Relaxed structures: amorphous Ge16Ga15S69

A learned potential made each cell by melting and quenching, and set its density. DFT then relaxed only the atoms.

A cell of the glass (Ga12Ge13S55), relaxed in r2SCAN-D3:
80
Lattice="12.9743 0 0 0 12.9743 0 0 0 12.9743" pbc="T T T"
S 12.626 5.779 0.001
S 8.934 6.235 0.139
S 10.189 2.658 0.471
S 3.705 6.973 0.45
S 0.428 1.074 0.708
Ga 10.655 5.083 0.817
S 10.892 9.231 0.769
Ge 2.07 8.334 0.917
S 6.105 2.158 1.119
S 9.012 12.15 1.094
S 7.017 8.939 1.195
Ge 7.046 11.112 1.334
Ga 3.803 2.759 1.479
Ga 9.077 8.058 1.487
S 3.057 10.308 1.77
S 0.417 2.765 1.882
S 3.234 0.894 2.574
Ga 11.26 2.55 2.645
Ga 3.447 6.516 2.668
Ga 5.424 0.668 2.822
S 7.112 4.937 2.785
S 1.272 7.388 2.753
S 10.859 4.774 3.127
S 3.524 4.311 3.247
S 1.962 10.265 3.439
S 6.471 11.78 3.382
S 9.352 7.729 3.766
S 4.927 7.811 3.802
Ge 8.838 5.635 3.928
S 10.922 1.014 4.213
Ga 5.577 4.226 4.239
S 8.029 1.839 4.684
S 5.932 1.996 4.818
S 3.377 10.573 4.909
S 0.37 3.809 5.59
Ga 11.927 2.097 5.877
Ge 4.401 7.431 5.895
S 8.771 5.234 6.12
S 4.823 5.18 6.212
S 2.194 7.34 6.244
S 2.195 11.111 6.428
Ge 8.402 3.053 6.54
S 5.584 8.869 7.024
S 3.504 1.646 7.205
S 0.027 0.645 7.462
Ge 1.714 9.098 7.504
S 10.417 2.838 7.579
S 0.706 4.175 7.587
S 12.403 9.073 7.561
S 8.172 12.458 7.551
S 10.131 12.114 7.83
Ge 1.725 2.229 8.044
S 6.844 2.657 8.025
Ga 6.011 4.723 8.11
Ge 11.175 0.945 8.82
S 7.391 6.278 8.92
Ga 4.784 9.367 9.106
S 5.155 11.637 9.159
S 2.556 9.121 9.478
S 11.764 9.421 9.454
S 4.147 5.158 9.586
Ge 7.275 11.865 9.562
S 1.357 2.054 10.326
S 12.397 2.776 10.336
S 11.233 7.621 10.314
S 4.59 1.692 10.633
Ge 5.941 6.4 10.552
S 8.496 10.336 10.57
S 7.85 0.724 10.875
S 5.546 8.462 11.067
S 11.326 12.682 11.148
Ge 4.494 3.756 11.367
Ga 9.165 12.037 11.868
S 6.288 4.834 12.137
Ga 5.902 0.783 12.246
S 0.889 9.093 12.226
Ge 11.788 1.583 12.27
Ge 12.001 7.852 12.451
S 2.794 3.853 12.772
S 5.48 11.641 12.801

A cell of the glass (Ga12Ge13S56), relaxed in r2SCAN-D3:
81
Lattice="13.0299 0 0 0 13.0299 0 0 0 13.0299" pbc="T T T"
S 3.036 5.021 0.137
S 4.961 1.593 0.864
S 11.565 6.958 0.853
S 12.799 8.583 1.033
S 3.467 8.471 1.285
S 9.566 9.871 1.3
Ge 2.883 1.215 1.419
Ga 5.756 8.526 1.431
Ga 3.718 6.416 2.014
S 8.323 0.223 2.214
S 1.654 2.86 2.388
Ge 11.482 9.759 2.436
S 5.934 6.41 2.546
S 3.114 12.329 2.559
S 6.212 10.326 2.738
Ge 8.273 11.049 2.694
S 8.887 4.016 2.845
S 12.416 11.695 2.87
Ge 11.186 6.531 3.058
S 8.917 6.015 3.276
S 12.333 4.82 3.696
S 3.007 5.682 4.129
Ge 9.223 0.366 4.244
S 11.32 8.405 4.214
S 11.184 1.366 4.347
Ga 10.549 3.5 4.337
Ge 2.545 3.476 4.365
Ge 3.241 0.195 4.569
S 2.063 9.74 4.582
S 4.321 2.151 4.697
S 9.203 11.222 4.74
Ga 5.274 6.409 4.758
Ge 0.498 11.262 4.789
S 1.252 0.245 5.488
S 7.813 1.474 5.588
S 4.8 8.371 5.62
S 6.508 4.783 5.716
Ge 8.432 5.839 5.688
S 4.689 11.969 5.866
S 1.316 3.425 6.196
S 10.087 4.553 6.334
S 8.387 7.849 6.484
S 12.423 10.534 6.549
Ga 1.196 9.068 6.597
S 0.246 7.035 6.689
Ga 1.531 5.382 7.372
S 4.307 0.029 7.534
Ge 8.437 0.754 7.591
S 10.663 0.794 7.849
Ga 4.394 8.12 7.796
S 3.841 5.721 7.962
S 7.617 11.777 8.165
S 2.545 9.324 8.444
S 9.312 10.67 8.431
Ga 7.803 7.619 8.719
S 7.293 2.225 8.836
S 4.24 11.526 8.935
S 1.218 1.02 9.053
S 10.382 3.866 9.15
S 5.946 8.818 9.234
S 0.327 12.258 9.543
S 0.992 4.672 9.555
S 7.07 5.574 9.697
Ge 11.207 12.912 9.829
Ge 3.094 4.915 9.921
S 9.761 7.689 9.873
Ga 9.361 5.578 10.308
S 9.989 11.107 10.323
S 4.143 2.957 10.507
S 7.899 1.573 10.679
S 4.157 12.392 10.711
Ga 2.574 1.212 10.832
Ge 9.841 2.726 10.964
S 11.33 1.228 11.605
S 3.69 6.342 11.646
Ga 6.348 6.344 11.745
S 9.888 4.509 12.272
S 6.897 8.332 12.537
Ga 4.819 3.467 12.735
S 1.507 0.85 12.761
S 6.7 4.525 12.985

A cell of the glass (Ga12Ge13S56), relaxed in r2SCAN-D3:
81
Lattice="13.0299 0 0 0 13.0299 0 0 0 13.0299" pbc="T T T"
Ga 2.909 11.86 0.019
S 2.484 6.66 0.102
S 5.228 10.967 0.105
S 1.738 10.052 0.586
S 2.512 0.744 1.03
S 7.162 3.579 1.069
S 7.441 7.103 1.191
S 12.392 12.427 1.227
Ge 8.989 8.746 1.27
S 11.145 8.519 1.503
S 10.379 5 1.948
S 10.702 12.973 1.898
Ge 8.254 5.242 2.052
S 6.006 0.303 2.277
S 12.638 2.413 2.617
Ga 3.911 1.149 2.675
S 10.728 1.845 2.711
S 8.201 10.308 2.66
S 4.069 3.394 2.966
Ge 6.233 3.206 3.068
Ga 11.039 6.916 3.083
S 4.606 10.324 3.291
S 6.953 1.244 3.844
S 0.948 11.327 3.774
S 13.029 6.235 3.868
S 7.218 4.878 4.149
Ga 12.384 4.161 4.217
S 9.268 7.256 4.536
Ge 8.795 9.395 4.602
Ga 3.093 11.359 4.608
S 0.038 12.858 4.724
S 3.603 0.558 4.948
S 5.216 7.263 5
Ge 5.217 9.463 5.23
S 10.697 10.416 5.222
S 10.403 3.757 5.295
Ga 1.593 1.07 5.864
S 0.605 3.246 6.069
S 7.238 10.075 6.052
S 3.546 10.168 6.494
Ga 7.22 4.366 6.551
Ge 11.55 2.76 6.822
S 7.813 2.227 7.018
S 5.04 4.431 7.014
Ge 4.56 6.593 6.999
S 11.045 0.556 7.083
S 2.362 6.657 7.119
Ge 11.251 9.714 7.248
S 8.66 5.891 7.356
S 11.618 7.517 7.499
S 0.232 10.504 7.605
S 1.749 0.801 8.073
Ga 12.968 12.616 8.178
S 5.711 7.541 8.713
S 9.659 10.45 8.661
S 5.712 11.205 8.896
S 11.024 3.322 9.015
Ge 7.159 2.124 9.119
Ga 10.335 1.062 9.237
Ge 9.174 4.946 9.225
Ga 2.117 6.758 9.317
S 5.005 1.75 9.557
Ga 4.656 9.356 9.56
Ge 11.74 7.327 9.712
S 2.413 8.959 9.936
S 8.368 0.521 10.049
S 0.284 5.871 10.232
S 7.546 3.976 10.337
S 3.911 5.502 10.278
Ge 4.858 12.679 10.286
S 11.988 12.802 10.346
Ge 10.878 10.772 10.471
S 9.918 6.428 10.675
S 2.793 12.231 10.811
S 12.224 9.101 10.994
S 5.118 9.113 12.035
S 6.215 12.398 12.124
S 3.698 5.322 12.249
Ga 2.79 8.759 12.195
S 8.464 9.521 12.247
S 9.554 11.255 12.185

A cell of the glass (Ga12Ge13S55), relaxed in r2SCAN-D3:
80
Lattice="12.9743 0 0 0 12.9743 0 0 0 12.9743" pbc="T T T"
Ge 4.583 7.364 0.013
S 7.788 8.613 0.124
S 11.797 11.516 0.233
S 3.234 2.554 0.254
S 12.694 1.895 0.528
S 10.124 4.386 0.892
S 9.498 0.839 0.956
Ge 2.177 6.521 1.198
S 2.359 12.001 1.201
S 6.645 3.13 1.251
Ge 1.394 3.037 1.418
Ga 12.191 8.421 1.525
S 1.446 8.516 1.73
Ge 3.207 0.936 1.837
Ge 8.828 2.843 1.756
S 0.625 5.067 1.784
S 4.254 6.572 2.071
S 11.648 10.614 2.055
S 8.299 12.646 2.094
Ga 9.56 6.028 2.288
S 5.22 0.502 2.599
S 5.758 2.456 2.962
S 7.546 6.138 3.089
S 11.29 7.083 3.06
S 1.984 2.053 3.335
S 8.375 9.636 3.744
S 9.134 2.694 3.954
Ge 8.654 0.534 4.175
Ga 7.993 7.633 4.718
S 10.452 12.594 5.022
S 11.826 9.683 5.094
Ge 9.759 10.474 5.241
S 3.844 8.239 5.296
S 6.865 0.177 5.388
S 0.424 6.473 5.445
S 9.885 6.551 5.753
S 5.082 9.709 5.867
Ge 11.735 7.793 6.23
S 6.648 7.125 6.53
S 1.643 10.129 6.901
Ga 7.573 11.976 7.139
S 1.519 6.218 7.166
Ge 2.576 8.168 7.202
S 8.821 10.12 7.204
S 8.208 3.773 7.5
Ga 8.414 6.216 7.457
S 11.498 2.315 7.817
S 10.315 3.95 7.852
S 12.038 12.101 7.985
Ga 5.28 9.565 8.228
S 5.506 11.855 8.247
S 11.814 8.137 8.366
Ga 0.032 10.08 8.473
S 8.623 0.387 8.704
S 3.714 8.23 9.06
S 5.6 5.355 9.432
S 5.479 1.938 9.545
Ge 10.49 12.309 9.494
Ge 6.889 3.568 9.572
S 9.163 6.682 9.596
S 6.961 9.115 9.745
Ga 6.625 0.004 9.963
Ge 12.258 2.323 10.034
S 1.464 1.869 10.073
Ga 9.992 4.645 10.213
Ga 6.959 6.916 10.268
S 9.948 10.423 10.504
S 0.797 9.921 10.624
S 1.467 12.908 10.694
S 12.105 4.401 10.773
S 11.016 0.829 11.087
S 8.404 3.382 11.129
Ge 11.814 9.854 11.58
Ga 6.422 10.021 11.856
S 2.891 6.261 12.037
S 6.781 12.21 12.008
S 11.373 7.914 12.455
S 6.867 6.851 12.592
S 4.36 9.494 12.574
Ga 0.778 12.964 12.914

A cell of the glass (Ga12Ge13S56), relaxed in r2SCAN-D3:
81
Lattice="13.0299 0 0 0 13.0299 0 0 0 13.0299" pbc="T T T"
S 9.65 11.578 0.045
Ga 1.269 4.508 0.295
S 0.275 12.934 0.304
S 3.1 5.789 0.401
Ge 4.697 4.243 0.554
Ge 10.622 6.338 0.578
S 6.134 11.782 1.049
S 2.641 10.348 1.568
S 3.423 0.863 1.869
Ge 1.898 12.374 1.898
S 10.402 1.046 2.085
S 0.706 3.259 2.191
S 12.492 8.977 2.628
Ga 4.632 10.93 2.569
S 4.783 3.812 2.746
S 7.937 3.27 2.77
S 11.134 5.684 2.902
Ga 2.813 2.679 3.114
S 9.168 1.968 3.388
S 9.038 8.454 3.42
S 0.319 12.751 3.373
S 7.913 6.79 3.739
S 5.708 9.295 3.743
Ge 11.151 7.733 3.84
Ga 12.911 4.558 3.982
Ga 12.76 10.701 4.099
S 4.195 12.233 4.418
S 1.54 5.893 4.618
S 2.288 2.344 5.286
Ge 5.327 10.676 5.429
S 10.859 10.956 5.379
S 11.407 3.666 5.503
S 7.78 6.359 5.741
S 1.093 9.994 5.811
S 11.438 7.433 6.043
Ge 2.314 4.416 6.067
S 4.362 5.205 6.403
S 7.099 8.205 6.444
Ge 12.08 9.542 6.539
S 4.452 8.892 6.719
S 6.818 11.616 6.777
Ge 12.224 3.377 7.548
S 1.077 4.48 7.978
S 12.402 1.226 8.053
Ge 4.922 4.401 8.427
S 7.117 4.888 8.366
S 7.607 8.33 8.38
S 8.512 1.43 8.602
Ga 6.5 10.42 8.613
S 4.467 9.315 8.666
S 4.152 2.362 8.786
Ge 12.107 10.049 8.951
S 10.834 4.395 9.222
S 0.866 11.34 9.241
S 10.187 11.385 9.23
Ga 10.538 0.886 9.255
Ga 8.458 3.472 9.501
S 0.973 7.746 9.834
S 3.891 5.551 10.021
S 12.051 8.272 10.301
S 6.978 11.653 10.533
Ga 3.237 3.464 10.574
Ga 2.017 10.581 11.094
Ge 9.054 10.845 11.143
Ga 11.801 3.817 11.297
S 8.785 8.619 11.284
S 3.703 12.032 11.264
S 11.159 1.384 11.394
S 2.093 8.389 11.433
S 1.069 3.04 11.534
Ge 7.992 3.644 11.983
S 0.012 11.493 12.039
S 5.53 8.714 12.107
Ge 5.381 10.974 12.22
S 4.339 2.506 12.307
S 12.612 5.845 12.454
S 7.474 1.617 12.801
Ga 9.536 0.841 12.903
S 7.441 8.635 12.855
S 10.062 4.086 12.976
S 6.681 5.201 12.998

A cell of the glass (Ga12Ge12S54), relaxed in r2SCAN-D3:
78
Lattice="12.8655 0 0 0 12.8655 0 0 0 12.8655" pbc="T T T"
S 10.018 6.448 0.02
Ga 8.052 5.349 0.332
Ga 1.931 6.268 0.426
S 0.735 0.401 0.476
Ga 8.452 11.294 0.548
S 3.97 5.435 0.745
S 2.352 9.972 0.786
S 5.32 8.827 0.873
S 6.786 12.718 0.876
S 8.068 3.223 1.142
Ga 11.586 5.51 1.198
Ga 0.288 9.426 1.361
S 4.224 1.561 1.481
Ge 5.253 6.85 1.935
S 0.473 7.198 2.019
Ge 2.109 1.203 2.068
S 7.393 6.504 2.179
S 11.979 10.93 2.621
S 1.773 3.253 2.726
S 10.978 4.062 2.749
S 8.389 10.309 2.754
S 2.345 12.496 3.67
Ga 10.416 9.601 3.779
Ga 12.85 3.92 3.869
S 9.023 1.082 3.967
S 4.499 6.979 4.046
S 10.658 7.454 4.124
S 7.41 4.435 4.366
Ge 0.312 11.965 4.379
Ge 8.511 11.843 4.47
Ga 12.83 7.242 4.553
S 1.478 8.917 4.974
S 4.102 3.488 5.087
Ge 5.476 5.2 5.054
S 12.498 1.105 5.192
S 0.726 5.344 5.396
S 10.16 10.898 5.563
Ge 10.323 1.392 5.761
S 6.679 11.883 5.756
S 0.525 10.419 5.993
S 10.4 3.518 6.318
Ga 8.196 3.91 6.373
Ga 4.651 2.587 7.059
S 5.804 6.116 7.183
S 3.869 0.471 7.39
Ge 7.575 0.132 7.491
S 6.937 2.318 7.586
S 9.781 0.31 7.658
S 7.694 5.714 7.75
S 8.388 9.108 7.928
S 10.939 7.017 8.068
S 2.04 0.83 8.224
S 10.382 8.974 8.346
S 3.953 3.949 8.717
S 0.164 3.49 9.014
Ge 2.223 2.778 9.359
S 6.777 12.271 9.394
Ga 7.315 10.101 9.697
S 1.94 6.566 9.834
S 10.951 6.407 10.069
S 5.387 8.983 10.109
Ga 0.048 5.278 10.347
S 0.935 11.075 10.463
S 0.184 9.24 10.885
S 6 2.366 11.207
S 9.356 0.831 11.443
S 6.805 6.078 11.442
S 2.185 7.783 11.395
S 3.938 12.256 11.415
S 2.44 2.719 11.581
S 8.317 9.546 11.803
Ge 6.41 8.183 11.888
Ge 4.19 1.504 12.12
S 11.739 9.252 12.391
Ge 2.029 11.744 12.382
Ge 7.566 1.607 12.621
S 0.378 4.753 12.587
S 10.276 12.536 12.864
